Relaxed crystal structures

PaB12 (Fm-3m), relaxed in PBEsol:
{"group": "Fm-3m", "cell": {"a": 7.463}, "sites": [["Pa", "4a", 0, 0, 0], ["B", "48i", 0.5, 0.1694, 0.1694]]}
